Relaxed structures from a DFT study of Sc on Ru's site at the prismatic ⟨a⟩ edge dislocation in Ru (P63/mmc)

They can include metastable forms and reference structures, such as a clean host or a free molecule. Learned potentials proposed many of the starting structures, and made any amorphous part.

The defect in the dipole's cell (Ru647Sc), relaxed in PBEsol with the first 418 atoms held:
648
Lattice="36.5623 0 0 1.2785 27.9945 0 0 0 8.4954" pbc="T T T"
Ru 16.396 1.511 0.001
Ru 13.59 1.647 0.001
Ru 35.95 1.571 0.001
Ru 2.203 1.706 0.001
Ru 5.069 1.844 0.001
Ru 10.767 1.772 0.001
Ru 7.897 1.909 0.001
Ru 20.654 3.629 0.001
Ru 17.89 3.741 0.001
Ru 31.65 3.666 0.001
Ru 34.426 3.784 0.001
Ru 0.657 3.914 0.001
Ru 15.121 3.865 0.001
Ru 12.313 3.998 0.001
Ru 3.474 4.056 0.001
Ru 9.509 4.143 0.001
Ru 6.395 4.243 0.001
Ru 22.066 5.915 0.001
Ru 24.777 5.869 0.001
Ru 27.488 5.876 0.001
Ru 30.207 5.932 0.001
Ru 19.352 6 0.001
Ru 32.933 6.026 0.001
Ru 16.627 6.112 0.001
Ru 35.669 6.143 0.001
Ru 13.882 6.231 0.001
Ru 1.887 6.271 0.001
Ru 4.671 6.44 0
Ru 8.126 6.424 0.002
Ru 11.076 6.373 0.001
Ru 23.445 8.224 0.001
Ru 26.122 8.202 0.002
Ru 28.802 8.229 0.001
Ru 20.774 8.295 0.001
Ru 31.477 8.304 0.001
Ru 18.115 8.397 0.001
Ru 34.137 8.417 0.001
Ru 15.479 8.521 0.001
Ru 36.764 8.554 0.001
Ru 2.775 8.739 0.001
Ru 12.884 8.674 0.001
Ru 5.314 8.927 0
Ru 10.343 8.872 0.001
Ru 7.816 8.973 0
Ru 24.787 10.545 0.002
Ru 27.44 10.544 0.001
Ru 22.142 10.601 0.001
Ru 30.089 10.6 0.002
Ru 19.509 10.702 0.001
Ru 32.725 10.705 0.001
Ru 16.89 10.828 0.001
Ru 35.343 10.842 0.001
Ru 1.378 11.002 0.001
Ru 14.286 10.968 0.001
Ru 11.699 11.111 0
Ru 3.963 11.15 0
Ru 9.12 11.232 0
Ru 6.54 11.268 0
Ru 20.863 13.015 0.002
Ru 18.256 13.143 0.001
Ru 33.964 13.14 0.001
Ru 15.657 13.281 0.001
Ru 36.562 13.297 0.001
Ru 2.6 13.446 0.001
Ru 13.059 13.422 0.001
Ru 10.453 13.534 0
Ru 5.211 13.555 0
Ru 7.834 13.588 0
Ru 17.01 15.596 0.001
Ru 1.245 15.732 0.001
Ru 14.404 15.726 0.001
Ru 3.868 15.844 0.001
Ru 11.784 15.834 0.001
Ru 6.508 15.903 0
Ru 9.151 15.898 0
Ru 15.769 18.034 0.001
Ru 2.503 18.141 0.001
Ru 13.133 18.141 0.001
Ru 5.159 18.216 0.001
Ru 7.822 18.243 0
Ru 10.483 18.217 0.001
Ru 14.523 20.439 0.001
Ru 3.776 20.514 0.001
Ru 11.845 20.524 0.001
Ru 6.469 20.566 0.001
Ru 9.158 20.57 0.001
Ru 15.982 22.708 0.001
Ru 2.343 22.786 0.001
Ru 13.249 22.813 0.001
Ru 5.077 22.868 0.001
Ru 7.804 22.904 0.001
Ru 10.526 22.884 0.001
Ru 3.651 25.136 0.001
Ru 14.694 25.067 0.001
Ru 6.417 25.216 0.001
Ru 9.171 25.229 0.001
Ru 11.925 25.176 0.001
Ru 16.175 27.292 0.001
Ru 2.173 27.36 0.001
Ru 13.38 27.418 0.001
Ru 4.981 27.483 0.001
Ru 10.567 27.534 0.001
Ru 7.786 27.562 0.001
Ru 14.957 0.839 2.125
Ru 0.827 0.902 2.125
Ru 3.659 1.037 2.125
Ru 12.157 0.965 2.125
Ru 6.496 1.134 2.125
Ru 9.307 1.102 2.125
Ru 19.245 2.928 2.125
Ru 16.472 3.05 2.125
Ru 33.07 2.978 2.125
Ru 35.86 3.106 2.125
Ru 2.108 3.243 2.125
Ru 13.678 3.187 2.125
Ru 10.872 3.315 2.124
Ru 4.968 3.399 2.125
Ru 7.934 3.515 2.124
Ru 23.413 5.112 2.125
Ru 26.134 5.093 2.125
Ru 28.861 5.13 2.125
Ru 20.689 5.183 2.125
Ru 31.595 5.213 2.125
Ru 17.957 5.288 2.125
Ru 34.339 5.323 2.125
Ru 0.541 5.446 2.125
Ru 15.217 5.404 2.125
Ru 12.43 5.527 2.125
Ru 3.346 5.568 2.125
Ru 6.318 5.638 2.125
Ru 9.603 5.611 2.124
Ru 24.779 7.427 2.125
Ru 27.469 7.432 2.125
Ru 22.092 7.472 2.125
Ru 30.161 7.484 2.125
Ru 19.414 7.556 2.125
Ru 32.845 7.577 2.125
Ru 16.748 7.666 2.125
Ru 35.508 7.695 2.125
Ru 1.57 7.84 2.125
Ru 14.112 7.795 2.125
Ru 4.108 8.04 2.125
Ru 6.596 8.019 2.122
Ru 11.534 7.96 2.124
Ru 9.025 8.075 2.125
Ru 23.453 9.779 2.125
Ru 26.115 9.755 2.125
Ru 28.778 9.782 2.125
Ru 20.803 9.855 2.125
Ru 31.433 9.858 2.125
Ru 18.169 9.961 2.125
Ru 34.069 9.974 2.125
Ru 15.552 10.085 2.125
Ru 36.681 10.11 2.125
Ru 12.957 10.219 2.124
Ru 2.706 10.267 2.124
Ru 5.28 10.43 2.124
Ru 10.38 10.374 2.124
Ru 7.823 10.495 2.124
Ru 22.152 12.162 2.125
Ru 19.533 12.269 2.125
Ru 32.691 12.267 2.125
Ru 16.926 12.399 2.125
Ru 35.298 12.409 2.125
Ru 14.328 12.541 2.125
Ru 1.331 12.571 2.125
Ru 3.927 12.704 2.124
Ru 11.735 12.678 2.124
Ru 6.529 12.803 2.124
Ru 9.135 12.777 2.124
Ru 18.28 14.714 2.125
Ru 15.679 14.852 2.125
Ru 36.534 14.86 2.125
Ru 2.579 14.997 2.124
Ru 13.073 14.981 2.124
Ru 5.198 15.096 2.124
Ru 7.83 15.126 2.124
Ru 10.457 15.081 2.124
Ru 17.046 17.167 2.125
Ru 1.212 17.295 2.125
Ru 14.427 17.294 2.125
Ru 3.847 17.399 2.124
Ru 11.796 17.395 2.124
Ru 6.497 17.454 2.124
Ru 9.149 17.451 2.124
Ru 15.822 19.598 2.125
Ru 2.46 19.695 2.125
Ru 13.163 19.7 2.124
Ru 5.136 19.769 2.124
Ru 7.815 19.795 2.124
Ru 10.493 19.772 2.124
Ru 14.585 21.995 2.125
Ru 3.73 22.066 2.125
Ru 6.45 22.121 2.124
Ru 9.16 22.127 2.124
Ru 11.872 22.081 2.124
Ru 2.289 24.333 2.125
Ru 16.049 24.255 2.125
Ru 5.052 24.422 2.124
Ru 10.537 24.442 2.125
Ru 13.284 24.367 2.125
Ru 7.796 24.463 2.124
Ru 17.544 26.485 2.125
Ru 14.748 26.611 2.125
Ru 37.363 26.559 2.125
Ru 3.606 26.682 2.125
Ru 11.949 26.733 2.125
Ru 6.4 26.777 2.125
Ru 9.174 26.795 2.124
Ru 16.396 1.511 4.249
Ru 13.59 1.647 4.249
Ru 35.95 1.571 4.249
Ru 2.203 1.706 4.249
Ru 5.069 1.844 4.248
Ru 10.767 1.772 4.249
Ru 7.897 1.909 4.248
Ru 20.654 3.629 4.249
Ru 17.89 3.741 4.249
Ru 31.65 3.666 4.249
Ru 34.426 3.784 4.249
Ru 0.657 3.914 4.249
Ru 15.121 3.864 4.249
Ru 12.313 3.998 4.249
Ru 3.474 4.056 4.248
Ru 9.509 4.143 4.249
Ru 6.395 4.243 4.249
Ru 22.066 5.915 4.249
Ru 24.777 5.869 4.249
Ru 27.488 5.876 4.249
Ru 30.207 5.932 4.249
Ru 19.352 6 4.249
Ru 32.933 6.026 4.249
Ru 16.627 6.112 4.249
Ru 35.669 6.143 4.249
Ru 13.882 6.231 4.248
Ru 1.887 6.271 4.248
Ru 4.671 6.439 4.248
Ru 8.126 6.424 4.25
Ru 11.076 6.373 4.249
Ru 23.445 8.224 4.249
Ru 26.122 8.202 4.249
Ru 28.802 8.229 4.249
Ru 20.774 8.295 4.249
Ru 31.477 8.304 4.249
Ru 18.115 8.397 4.249
Ru 34.137 8.417 4.249
Ru 15.479 8.521 4.249
Ru 36.764 8.554 4.249
Ru 2.775 8.739 4.248
Ru 12.884 8.674 4.248
Ru 5.314 8.927 4.248
Ru 10.343 8.872 4.249
Ru 7.816 8.973 4.247
Ru 24.787 10.545 4.249
Ru 27.44 10.544 4.249
Ru 22.142 10.601 4.249
Ru 30.089 10.6 4.249
Ru 19.509 10.702 4.249
Ru 32.725 10.705 4.249
Ru 16.89 10.828 4.249
Ru 35.343 10.842 4.249
Ru 1.378 11.002 4.248
Ru 14.286 10.968 4.249
Ru 11.699 11.111 4.248
Ru 3.963 11.15 4.248
Ru 9.12 11.232 4.248
Ru 6.54 11.268 4.248
Ru 20.863 13.015 4.249
Ru 18.256 13.143 4.249
Ru 33.964 13.14 4.249
Ru 15.657 13.281 4.249
Ru 36.562 13.297 4.249
Ru 2.6 13.446 4.248
Ru 13.059 13.422 4.248
Ru 10.453 13.534 4.248
Ru 5.211 13.555 4.248
Ru 7.834 13.588 4.248
Ru 17.01 15.596 4.249
Ru 1.245 15.732 4.248
Ru 14.404 15.726 4.248
Ru 3.868 15.844 4.248
Ru 11.784 15.834 4.248
Ru 6.508 15.903 4.248
Ru 9.151 15.898 4.248
Ru 15.769 18.034 4.249
Ru 2.503 18.141 4.248
Ru 13.133 18.141 4.248
Ru 5.159 18.216 4.248
Ru 7.822 18.243 4.248
Ru 10.483 18.217 4.248
Ru 14.523 20.439 4.248
Ru 3.776 20.514 4.248
Ru 11.845 20.524 4.248
Ru 6.469 20.566 4.248
Ru 9.158 20.57 4.248
Ru 15.982 22.708 4.249
Ru 2.343 22.786 4.249
Ru 13.249 22.813 4.248
Ru 5.077 22.868 4.248
Ru 7.804 22.904 4.248
Ru 10.526 22.884 4.248
Ru 3.651 25.136 4.249
Ru 14.694 25.067 4.249
Ru 6.417 25.216 4.248
Ru 9.171 25.229 4.248
Ru 11.925 25.176 4.248
Ru 16.175 27.292 4.249
Ru 2.173 27.36 4.249
Ru 13.38 27.418 4.249
Ru 4.981 27.483 4.249
Ru 10.567 27.534 4.248
Ru 7.786 27.562 4.248
Ru 14.957 0.839 6.372
Ru 0.827 0.902 6.372
Ru 3.659 1.037 6.372
Ru 12.157 0.965 6.373
Ru 6.496 1.134 6.372
Ru 9.307 1.102 6.372
Ru 19.245 2.928 6.373
Ru 16.472 3.05 6.373
Ru 33.07 2.978 6.373
Ru 35.86 3.106 6.372
Ru 2.108 3.243 6.372
Ru 13.678 3.187 6.373
Ru 10.872 3.315 6.372
Ru 4.968 3.399 6.372
Ru 7.934 3.515 6.372
Ru 23.413 5.112 6.373
Ru 26.134 5.093 6.373
Ru 28.861 5.13 6.373
Ru 20.689 5.183 6.373
Ru 31.595 5.213 6.373
Ru 17.957 5.288 6.373
Ru 34.339 5.323 6.372
Ru 0.541 5.446 6.372
Ru 15.217 5.404 6.373
Ru 12.43 5.527 6.373
Ru 3.346 5.568 6.373
Ru 6.318 5.638 6.373
Ru 9.602 5.611 6.372
Ru 24.779 7.427 6.373
Ru 27.469 7.432 6.373
Ru 22.092 7.472 6.373
Ru 30.161 7.484 6.373
Ru 19.414 7.556 6.373
Ru 32.845 7.577 6.372
Ru 16.748 7.666 6.373
Ru 35.508 7.695 6.373
Ru 1.57 7.84 6.373
Ru 14.112 7.795 6.372
Ru 4.108 8.04 6.372
Ru 6.596 8.019 6.37
Ru 11.534 7.96 6.372
Ru 9.025 8.075 6.372
Ru 23.453 9.779 6.373
Ru 26.115 9.755 6.373
Ru 28.778 9.782 6.373
Ru 20.803 9.855 6.373
Ru 31.433 9.858 6.373
Ru 18.169 9.961 6.373
Ru 34.069 9.974 6.373
Ru 15.552 10.085 6.372
Ru 36.681 10.11 6.372
Ru 12.957 10.219 6.372
Ru 2.706 10.267 6.372
Ru 5.28 10.43 6.371
Ru 10.38 10.374 6.372
Ru 7.823 10.495 6.371
Ru 22.152 12.162 6.373
Ru 19.533 12.269 6.373
Ru 32.691 12.267 6.373
Ru 16.926 12.399 6.372
Ru 35.298 12.409 6.372
Ru 14.328 12.541 6.372
Ru 1.331 12.571 6.372
Ru 3.927 12.704 6.372
Ru 11.735 12.678 6.372
Ru 6.529 12.803 6.371
Ru 9.135 12.777 6.371
Ru 18.28 14.714 6.372
Ru 15.679 14.852 6.372
Ru 36.534 14.86 6.372
Ru 2.579 14.997 6.372
Ru 13.073 14.981 6.372
Ru 5.198 15.096 6.371
Ru 7.83 15.126 6.372
Ru 10.457 15.081 6.371
Ru 17.046 17.167 6.372
Ru 1.212 17.295 6.372
Ru 14.427 17.294 6.372
Ru 3.847 17.399 6.372
Ru 11.796 17.395 6.372
Ru 6.497 17.454 6.372
Ru 9.149 17.451 6.372
Ru 15.822 19.598 6.372
Ru 2.46 19.695 6.372
Ru 13.163 19.7 6.372
Ru 5.136 19.769 6.372
Ru 7.815 19.795 6.372
Ru 10.493 19.772 6.372
Ru 14.585 21.995 6.372
Ru 3.73 22.066 6.372
Ru 6.45 22.121 6.372
Ru 9.16 22.127 6.372
Ru 11.872 22.081 6.372
Ru 2.289 24.333 6.372
Ru 16.049 24.255 6.372
Ru 5.052 24.422 6.372
Ru 10.537 24.442 6.372
Ru 13.284 24.367 6.372
Ru 7.796 24.463 6.372
Ru 17.544 26.485 6.372
Ru 14.748 26.611 6.372
Ru 37.363 26.559 6.372
Ru 3.606 26.682 6.372
Ru 11.949 26.733 6.372
Ru 6.4 26.777 6.372
Ru 9.174 26.795 6.372
Ru 24.765 1.204 0.001
Ru 27.538 1.224 0.001
Ru 21.984 1.263 0.001
Ru 30.339 1.318 0.001
Ru 19.191 1.384 0.001
Ru 33.138 1.439 0.001
Ru 26.142 3.535 0.001
Ru 23.402 3.553 0.001
Ru 28.886 3.575 0.002
Ru 23.478 12.914 0.002
Ru 26.106 12.869 0.002
Ru 28.738 12.901 0.002
Ru 31.358 12.996 0.001
Ru 24.802 15.217 0.002
Ru 27.407 15.195 0.002
Ru 22.202 15.322 0.001
Ru 30.013 15.284 0.002
Ru 32.607 15.427 0.001
Ru 19.609 15.452 0.001
Ru 35.201 15.589 0.001
Ru 26.113 17.511 0.002
Ru 28.672 17.536 0.002
Ru 23.557 17.618 0.001
Ru 31.236 17.728 0.002
Ru 20.98 17.774 0.001
Ru 18.384 17.908 0.001
Ru 33.82 17.885 0.001
Ru 36.431 18.025 0.001
Ru 27.378 19.846 0.002
Ru 22.393 20.026 0.001
Ru 24.933 19.992 0.001
Ru 29.824 19.983 0.001
Ru 19.825 20.198 0.001
Ru 32.376 20.157 0.001
Ru 17.188 20.327 0.001
Ru 34.992 20.302 0.001
Ru 1.093 20.422 0.001
Sc 27.467 22.337 0.001
Ru 24.332 22.353 0.002
Ru 30.634 22.408 0.001
Ru 21.483 22.471 0.001
Ru 18.717 22.589 0.001
Ru 33.4 22.555 0.001
Ru 36.164 22.675 0.001
Ru 25.88 24.56 0.002
Ru 29.043 24.625 0.001
Ru 23.072 24.673 0.001
Ru 20.241 24.812 0.001
Ru 31.827 24.754 0.002
Ru 17.466 24.945 0.001
Ru 34.655 24.894 0.001
Ru 37.43 25.021 0.001
Ru 27.436 26.84 0.002
Ru 24.632 26.911 0.001
Ru 21.78 27.025 0.001
Ru 30.282 26.97 0.001
Ru 33.116 27.094 0.001
Ru 18.977 27.16 0.001
Ru 35.926 27.231 0.001
Ru 26.149 0.431 2.124
Ru 23.368 0.471 2.127
Ru 28.967 0.528 2.124
Ru 20.556 0.577 2.124
Ru 31.766 0.637 2.124
Ru 17.763 0.705 2.125
Ru 34.58 0.771 2.125
Ru 22.012 2.82 2.125
Ru 24.77 2.769 2.126
Ru 27.52 2.783 2.126
Ru 30.291 2.865 2.124
Ru 24.785 12.098 2.125
Ru 27.429 12.094 2.125
Ru 30.068 12.153 2.125
Ru 26.101 14.408 2.125
Ru 28.726 14.441 2.126
Ru 23.483 14.462 2.126
Ru 31.339 14.547 2.126
Ru 20.877 14.573 2.125
Ru 33.937 14.701 2.125
Ru 27.397 16.732 2.127
Ru 24.816 16.762 2.123
Ru 29.981 16.836 2.127
Ru 22.239 16.887 2.125
Ru 19.649 17.024 2.125
Ru 32.562 16.994 2.125
Ru 35.159 17.155 2.125
Ru 26.113 19.035 2.127
Ru 28.636 19.046 2.127
Ru 23.596 19.127 2.11
Ru 21.051 19.32 2.127
Ru 31.165 19.26 2.122
Ru 33.738 19.442 2.126
Ru 18.457 19.472 2.125
Ru 36.364 19.582 2.125
Ru 22.802 21.602 2.116
Ru 32.071 21.721 2.128
Ru 20.048 21.766 2.126
Ru 17.305 21.88 2.124
Ru 34.833 21.856 2.125
Ru 1.007 21.971 2.125
Ru 24.401 23.824 2.118
Ru 30.454 23.927 2.117
Ru 21.619 24.003 2.122
Ru 18.81 24.129 2.126
Ru 33.291 24.089 2.126
Ru 36.077 24.213 2.125
Ru 26.005 26.088 2.137
Ru 23.181 26.22 2.126
Ru 28.907 26.17 2.124
Ru 20.338 26.348 2.124
Ru 31.731 26.292 2.126
Ru 34.56 26.428 2.125
Ru 29.247 21.539 2.173
Ru 27.587 23.848 2.188
Ru 25.899 21.585 2.369
Ru 24.769 1.202 4.249
Ru 27.536 1.218 4.249
Ru 21.983 1.265 4.249
Ru 30.344 1.324 4.249
Ru 19.19 1.385 4.249
Ru 33.138 1.439 4.249
Ru 26.142 3.536 4.249
Ru 23.4 3.554 4.249
Ru 28.888 3.576 4.249
Ru 23.478 12.914 4.249
Ru 26.105 12.87 4.249
Ru 28.738 12.9 4.249
Ru 31.357 12.998 4.249
Ru 24.8 15.219 4.249
Ru 27.407 15.194 4.249
Ru 22.201 15.317 4.249
Ru 30.012 15.287 4.249
Ru 32.607 15.426 4.249
Ru 19.609 15.452 4.249
Ru 35.201 15.589 4.249
Ru 26.113 17.499 4.249
Ru 23.557 17.624 4.249
Ru 28.659 17.554 4.25
Ru 31.234 17.728 4.249
Ru 20.979 17.773 4.249
Ru 18.385 17.908 4.249
Ru 33.819 17.886 4.249
Ru 36.431 18.025 4.249
Ru 24.909 19.895 4.248
Ru 29.826 19.941 4.249
Ru 22.406 20.035 4.25
Ru 19.823 20.202 4.249
Ru 32.368 20.157 4.249
Ru 17.187 20.328 4.249
Ru 34.992 20.304 4.249
Ru 1.093 20.422 4.249
Ru 24.247 22.373 4.249
Ru 27.674 22.411 4.249
Ru 30.604 22.426 4.249
Ru 21.488 22.469 4.249
Ru 18.71 22.59 4.249
Ru 33.404 22.555 4.249
Ru 36.163 22.675 4.249
Ru 25.935 24.47 4.249
Ru 29.048 24.635 4.249
Ru 23.066 24.687 4.249
Ru 20.247 24.81 4.249
Ru 31.822 24.751 4.249
Ru 17.465 24.946 4.248
Ru 34.654 24.895 4.249
Ru 37.431 25.021 4.249
Ru 24.62 26.902 4.249
Ru 27.443 26.852 4.249
Ru 21.776 27.029 4.249
Ru 30.302 26.984 4.249
Ru 33.113 27.094 4.249
Ru 18.978 27.159 4.249
Ru 35.927 27.231 4.249
Ru 27.339 19.973 4.252
Ru 25.895 21.584 6.13
Ru 29.247 21.539 6.325
Ru 27.584 23.848 6.309
Ru 26.149 0.431 6.374
Ru 23.367 0.471 6.371
Ru 28.966 0.528 6.374
Ru 20.556 0.577 6.374
Ru 31.766 0.637 6.374
Ru 17.763 0.705 6.372
Ru 34.58 0.771 6.372
Ru 22.012 2.82 6.373
Ru 24.77 2.769 6.372
Ru 27.52 2.783 6.372
Ru 30.291 2.865 6.373
Ru 24.785 12.098 6.373
Ru 27.429 12.094 6.373
Ru 30.068 12.153 6.373
Ru 26.101 14.408 6.373
Ru 28.726 14.441 6.372
Ru 23.483 14.462 6.372
Ru 31.339 14.547 6.373
Ru 20.877 14.573 6.373
Ru 33.937 14.702 6.373
Ru 27.397 16.732 6.372
Ru 24.816 16.762 6.375
Ru 29.981 16.836 6.372
Ru 22.239 16.886 6.373
Ru 19.649 17.024 6.373
Ru 32.562 16.994 6.373
Ru 35.159 17.155 6.372
Ru 26.113 19.034 6.372
Ru 28.636 19.045 6.372
Ru 23.596 19.127 6.388
Ru 21.051 19.32 6.371
Ru 31.165 19.259 6.376
Ru 33.738 19.442 6.371
Ru 18.457 19.472 6.373
Ru 36.364 19.582 6.373
Ru 22.803 21.603 6.381
Ru 32.071 21.721 6.37
Ru 20.048 21.766 6.372
Ru 17.305 21.881 6.373
Ru 34.833 21.856 6.373
Ru 1.007 21.971 6.372
Ru 24.402 23.825 6.379
Ru 30.454 23.926 6.382
Ru 21.619 24.003 6.375
Ru 18.81 24.129 6.371
Ru 33.29 24.089 6.372
Ru 36.077 24.213 6.373
Ru 26.006 26.088 6.361
Ru 23.18 26.22 6.371
Ru 28.906 26.17 6.374
Ru 20.338 26.348 6.373
Ru 31.731 26.291 6.372
Ru 34.56 26.428 6.372
